Relaxed surfaces of K3W4O12 (Im-3m)

Miller indices refer to the conventional cell with roughly a = 7.9 Å. A slab's termination, or an adsorbate's site, needn't be the most stable one. Unless it was free, the lattice is the bulk crystal's, which may come from another functional.

A (310) slab (15 K, 60 O and 20 W atoms), relaxed in r2SCAN with the first 38 atoms held:
95
Lattice="7.7827 0 0 -3.8913 12.3055 0 0 0 27.2689" pbc="T T F"
O 0 2.45 11.488
W 1.946 2.461 11.482
O 3.891 2.472 11.477
W 5.837 2.461 11.482
K 0 8.614 11.482
K 3.891 8.614 11.482
O 1.954 4.304 12.106
O 5.829 4.304 12.106
O -1.954 10.452 12.095
O 1.954 10.452 12.095
K 0 0 12.713
O 3.891 6.147 12.702
W -1.946 6.153 12.713
O 0 6.158 12.723
W 1.946 6.153 12.713
O 1.937 1.854 13.331
O 5.845 1.854 13.331
O -1.937 8.001 13.32
O 1.937 8.001 13.32
K 0 3.692 13.943
K 3.891 3.692 13.943
W -1.946 9.844 13.943
O 0 9.834 13.949
W 1.946 9.844 13.943
O 3.891 9.855 13.938
O 1.937 5.529 14.556
O 5.845 5.529 14.556
O -1.954 11.688 14.567
O 1.954 11.688 14.567
O 0 1.225 15.163
W 1.946 1.231 15.174
O 3.891 1.236 15.185
W 5.837 1.231 15.174
K 0 7.383 15.174
O 1.954 3.079 15.781
O 5.829 3.079 15.781
O -1.937 9.237 15.792
O 1.937 9.237 15.792
O -1.935 6.267 7.452
O 1.935 6.267 7.452
K 0 9.944 7.564
O 3.891 4.368 8.007
O 0 4.379 8.084
W 1.925 4.513 8.166
W 5.858 4.513 8.166
O -1.866 11.685 8.428
O 1.866 11.685 8.428
K 0 1.302 8.684
K 3.891 1.375 8.755
O 0 7.347 8.988
O 3.891 7.283 9.043
W -1.946 7.289 9.084
W 1.946 7.289 9.084
O -1.941 9.163 9.469
O 1.941 9.163 9.469
O 1.959 3.228 9.561
O 5.824 3.228 9.561
W -1.939 11.13 10.125
W 1.939 11.13 10.125
O 3.891 11.082 10.231
O 0 11.034 10.252
K 3.891 4.929 10.513
O 1.938 0.641 10.783
O 5.845 0.641 10.783
O -1.935 6.792 10.873
O 1.935 6.792 10.873
K 0 10.946 16.35
O 0 4.919 16.42
O 3.891 4.886 16.365
K 3.891 10.898 16.375
W 1.957 4.883 16.489
W 5.825 4.883 16.489
O -1.954 6.758 16.94
O 1.954 6.758 16.94
O 1.94 0.682 17.074
O 5.842 0.682 17.074
O 0 8.53 17.63
O 3.891 8.514 17.714
W -1.948 8.42 17.828
W 1.948 8.42 17.828
O 2.02 4.428 18.213
O 5.762 4.428 18.213
K 3.891 2.542 18.268
O -1.941 10.275 18.495
O 1.941 10.275 18.495
O 0 12.095 18.63
W -1.96 12.134 18.735
W 1.96 12.134 18.735
O 3.891 12.076 18.688
K 0 5.733 19.355
K 3.891 6.003 19.409
O -1.891 7.691 19.408
O 1.891 7.691 19.408
O 1.994 0.77 20.172
O 5.788 0.77 20.172

A (211) slab (12 K, 48 O and 16 W atoms), relaxed in r2SCAN with the first 23 atoms held:
76
Lattice="6.74 0 0 0 11.0064 0 0 0 28.2828" pbc="T T F"
O 2.247 1.382 12.539
O 2.247 9.625 12.539
O 2.256 4.121 12.553
O 2.256 6.885 12.553
O 4.503 0 13.337
W 1.123 2.752 13.344
K 4.493 2.752 13.344
W 1.123 8.255 13.344
K 4.493 8.255 13.344
O 4.484 5.503 13.351
O 6.73 1.382 14.135
O 0 4.121 14.148
O 0 6.885 14.148
O 6.73 9.625 14.135
W 5.617 0 14.932
O 2.247 2.763 14.932
K 2.247 5.503 14.932
W 5.617 5.503 14.932
O 2.247 8.243 14.932
O 4.503 1.382 15.73
O 4.493 4.121 15.716
O 4.493 6.885 15.716
O 4.503 9.625 15.73
O 1.524 0 7.142
O 1.64 5.505 7.232
K 4.35 5.504 7.632
O 4.465 2.95 8.676
O 4.466 8.054 8.675
W 0.951 -0.001 8.76
W 1.036 5.503 8.863
O 6.689 1.427 9.187
O 0.026 4.082 9.211
O 0.026 6.922 9.213
O 6.691 9.577 9.186
O 2.264 0 10.024
O 2.435 5.503 9.991
K 2.245 2.729 10.142
W 5.445 2.769 10.136
W 5.446 8.238 10.136
K 2.246 8.277 10.142
O 4.471 1.386 10.957
O 4.513 4.127 11.032
O 4.512 6.88 11.032
O 4.471 9.621 10.957
O 0.017 2.72 11.686
O 0.016 8.286 11.686
W 3.389 0 11.839
K 6.726 0 11.822
W 3.426 5.503 11.849
W 3.333 2.746 16.435
W 3.333 8.26 16.435
K 0.021 2.756 16.453
K 0.021 8.25 16.453
O 6.699 0 16.633
O 0.019 5.503 16.593
O 2.238 1.38 17.32
O 2.258 4.117 17.3
O 2.258 6.889 17.3
O 2.238 9.626 17.32
W 1.265 0 18.133
K 4.468 0 18.115
W 1.336 5.503 18.146
O 4.388 2.751 18.248
O 4.387 8.256 18.248
O 6.719 1.379 19.113
O 0.075 4.157 19.099
O 0.075 6.849 19.099
O 6.719 9.627 19.113
W 5.698 2.818 19.474
W 5.697 8.188 19.474
O 2.22 0 19.656
O 2.277 5.503 19.654
K 2.377 2.8 20.321
K 2.377 8.207 20.322
O 5.03 2.817 21.084
O 5.03 8.19 21.084

A (321) slab (15 K, 60 O and 20 W atoms), relaxed in r2SCAN with the first 34 atoms held:
95
Lattice="6.74 0 0 -2.2467 16.8125 0 0 0 25.969" pbc="T T F"
O 2.247 2.994 11.427
K 0 7.205 11.418
W 3.37 7.205 11.418
O 4.493 11.416 11.409
W -1.123 15.612 11.418
O 4.493 1.513 11.94
O 2.247 5.708 11.949
O 0.01 9.909 11.931
O 4.503 14.104 11.94
O 0.01 0.005 12.462
W 1.123 4.203 12.458
K 4.493 4.203 12.458
O 2.237 8.401 12.453
K 0 12.609 12.458
W 3.37 12.609 12.458
O 0 2.698 12.967
O 4.493 6.893 12.976
O 2.237 11.115 12.976
O -0.01 15.31 12.985
K 2.247 1.201 13.498
W 5.617 1.201 13.498
O 0 5.412 13.489
W 1.123 9.607 13.498
O 2.247 13.802 13.507
O 2.256 3.904 14.011
O 0.01 8.1 14.02
O 4.493 12.321 14.02
O 2.247 16.516 14.029
O 4.484 2.397 14.533
K 2.247 6.605 14.538
W 5.617 6.605 14.538
O 0.01 10.813 14.542
W 1.123 15.011 14.538
K 4.493 15.011 14.538
O 1.739 8.008 6.918
K 4.164 12.424 7.306
O 5.376 4.385 7.676
K 4.362 7.912 7.798
O -0.337 13.527 7.829
K -0.215 16.349 7.783
O 1.92 12.034 8.291
O 2.047 14.625 8.341
W 1.027 7.74 8.491
O -0.07 6.34 8.646
O 4.577 10.386 8.84
W 3.073 15.99 8.79
O 2.251 2.006 8.869
W 0.787 13.117 9.118
O 4.479 0.676 9.156
O 0.057 9.094 9.163
W 5.479 4.75 9.365
O 2.321 7.539 9.72
O 4.578 15.881 9.725
O 4.447 3.313 9.935
O -0.111 11.751 9.953
O 4.436 6.039 10.211
K -0.026 1.825 10.296
W 3.225 1.862 10.333
K 2.233 10.346 10.287
O 0.034 14.478 10.348
W -1.28 10.248 10.391
O 0.038 4.477 10.73
O 2.192 0.316 10.891
O 4.501 8.691 10.864
O 2.3 12.886 10.95
O 2.2 9.279 15.015
O 4.517 5.079 15.084
O -0.015 13.497 15.069
O -0.051 0.945 15.207
W 3.531 3.535 15.614
O 4.434 7.673 15.595
W -0.978 11.938 15.609
K 2.255 11.884 15.734
O -0.027 16.182 15.717
O 2.311 2.061 15.973
O 4.535 10.475 16.024
O -0.046 6.298 16.218
O 2.113 14.688 16.286
W 1.25 0.685 16.557
O 2.224 4.679 16.798
W 3.603 9.084 16.755
O 4.461 13.119 16.847
O 4.423 3.314 17.136
O -0.074 11.735 17.093
W 3.549 14.568 17.327
W 1.226 6.012 17.443
O 2.321 7.415 17.444
O 4.335 16.155 17.464
O 2.411 10.033 17.641
K 4.646 5.891 18.067
O 4.693 8.622 18.069
O 1.578 1.013 18.255
K 4.307 1.07 18.339
K 0.147 9.827 18.743
O 0.494 5.716 18.999

A (110) slab (6 K, 24 O and 8 W atoms), relaxed in r2SCAN with the first 15 atoms held:
38
Lattice="6.74 0 0 -2.2467 6.3545 0 0 0 26.5664" pbc="T T F"
K 0 0 11.901
W 3.37 0 11.901
O 4.503 1.582 11.901
W -1.123 3.177 11.901
O -0.01 4.773 11.901
O 2.247 0.784 13.283
O -0.01 2.38 13.283
O 4.503 3.975 13.283
O 2.247 5.571 13.283
O 0 0 14.641
W 1.123 1.589 14.653
K 4.493 1.589 14.653
O 2.247 3.177 14.665
K 0 4.766 14.653
W 3.37 4.766 14.653
O 1.629 1.263 7.659
O 3.846 4.397 7.659
K 4.367 1.678 8.538
K -0.151 4.873 8.509
O 6.668 0.051 9.29
W 1.125 1.616 9.312
O 2.153 3.243 9.34
W 3.345 4.756 9.312
O -0.262 2.531 10.204
O 2.019 5.758 10.204
O 2.192 0.829 10.546
O 4.442 4.011 10.546
O 2.185 0.799 16.1
O 0.011 2.336 16.099
O 4.468 4.028 16.1
O 2.295 5.565 16.099
W 3.384 0.007 17.304
O 4.436 1.629 17.275
W 5.615 3.162 17.304
O 0.053 4.728 17.282
O -1.004 3.109 19.061
O 1.227 6.265 19.061
K 1.439 3.748 19.626
